Relaxed structures: AgInSe2O8

In AgInSe2O8, a fraction x of the Se atoms was replaced by S. Every composition used one cell of 12 atoms with 2 of these sites, and the atoms and the lattice relaxed.

AgInSe2O8 (C2/m), relaxed in PBEsol (GPAW):
{"group": "C2/m", "cell": {"a": 8.496, "b": 5.621, "c": 7.384, "beta": 90.98}, "sites": [["Ag", "2a", 0, 0, 0], ["In", "2c", 0, 0, 0.5], ["O", "4i", 0.2413, 0.5, 0.92], ["O", "4i", 0.2481, 0, 0.4608], ["O", "8j", 0.0266, 0.2583, 0.7169], ["Se", "4i", 0.1449, 0.5, 0.727]]}

AgInSe2O8 (C2/m), relaxed in GAM (VASP):
{"group": "C2/m", "cell": {"a": 8.708, "b": 5.666, "c": 7.674, "beta": 90.05}, "sites": [["Ag", "2a", 0, 0, 0], ["In", "2c", 0, 0, 0.5], ["O", "4i", 0.2297, 0.5, 0.9137], ["O", "4i", 0.2441, 0, 0.4511], ["O", "8j", 0.0292, 0.2604, 0.711], ["Se", "4i", 0.1439, 0.5, 0.7254]]}

AgInSeSO8 (Cm), relaxed in PBEsol (GPAW):
{"group": "Cm", "cell": {"a": 8.364, "b": 5.495, "c": 7.432, "beta": 91.83}, "sites": [["Ag", "2a", 0.0084, 0, 0.0007], ["In", "2a", 0.001, 0, 0.4921], ["O", "2a", 0.2468, 0.5, 0.9179], ["O", "2a", 0.2495, 0, 0.4378], ["O", "2a", 0.2512, 0.5, 0.5368], ["O", "2a", 0.2652, 0, 0.1053], ["O", "4b", 0.0282, 0.2532, 0.714], ["O", "4b", 0.4602, 0.2216, 0.2894], ["S", "2a", 0.3532, 0, 0.2774], ["Se", "2a", 0.1479, 0.5, 0.7251]]}

AgInSeSO8 (Cm), relaxed in GAM (VASP):
{"group": "Cm", "cell": {"a": 8.547, "b": 5.522, "c": 7.684, "beta": 90.57}, "sites": [["Ag", "2a", 0.0085, 0, 0.0019], ["In", "2a", 0.0015, 0, 0.4919], ["O", "2a", 0.2347, 0.5, 0.9125], ["O", "2a", 0.2469, 0, 0.4285], ["O", "2a", 0.255, 0.5, 0.5452], ["O", "2a", 0.2766, 0, 0.1112], ["O", "4b", 0.0299, 0.2547, 0.7094], ["O", "4b", 0.458, 0.219, 0.2937], ["S", "2a", 0.3548, 0, 0.2785], ["Se", "2a", 0.1463, 0.5, 0.724]]}

AgInSeSO8 (Cm), relaxed in HSE06 (VASP):
{"group": "Cm", "cell": {"a": 8.499, "b": 5.48, "c": 7.801, "beta": 93.75}, "sites": [["Ag", "2a", 0.0128, 0, 0.9941], ["In", "2a", 0.0004, 0, 0.4915], ["O", "2a", 0.2403, 0, 0.4303], ["O", "2a", 0.252, 0.5, 0.9016], ["O", "2a", 0.2591, 0.5, 0.5467], ["O", "2a", 0.2599, 0, 0.122], ["O", "4b", 0.0405, 0.2563, 0.7014], ["O", "4b", 0.4472, 0.2182, 0.3037], ["S", "2a", 0.3444, 0, 0.2871], ["Se", "2a", 0.1556, 0.5, 0.7166]]}

AgInS2O8 (C2/m), relaxed in PBEsol (GPAW):
{"group": "C2/m", "cell": {"a": 8.287, "b": 5.344, "c": 7.44, "beta": 92.26}, "sites": [["Ag", "2a", 0, 0, 0], ["In", "2c", 0, 0, 0.5], ["O", "4i", 0.2399, 0.5, 0.8936], ["O", "4i", 0.2488, 0, 0.4396], ["O", "8j", 0.0419, 0.2723, 0.7101], ["S", "4i", 0.1499, 0.5, 0.7218]]}

AgInS2O8 (C2/m), relaxed in GAM (VASP):
{"group": "C2/m", "cell": {"a": 8.443, "b": 5.355, "c": 7.654, "beta": 90.71}, "sites": [["Ag", "2a", 0, 0, 0], ["In", "2c", 0, 0, 0.5], ["O", "4i", 0.2276, 0.5, 0.8886], ["O", "4i", 0.2463, 0, 0.4311], ["O", "8j", 0.0431, 0.2745, 0.7065], ["S", "4i", 0.1476, 0.5, 0.7212]]}

AgInS2O8 (C2/m), relaxed in HSE06 (VASP):
{"group": "C2/m", "cell": {"a": 8.394, "b": 5.329, "c": 7.751, "beta": 93.95}, "sites": [["Ag", "2a", 0, 0, 0], ["In", "2c", 0, 0, 0.5], ["O", "4i", 0.2405, 0, 0.4317], ["O", "4i", 0.2444, 0.5, 0.8801], ["O", "8j", 0.0534, 0.2756, 0.6985], ["S", "4i", 0.1575, 0.5, 0.7144]]}
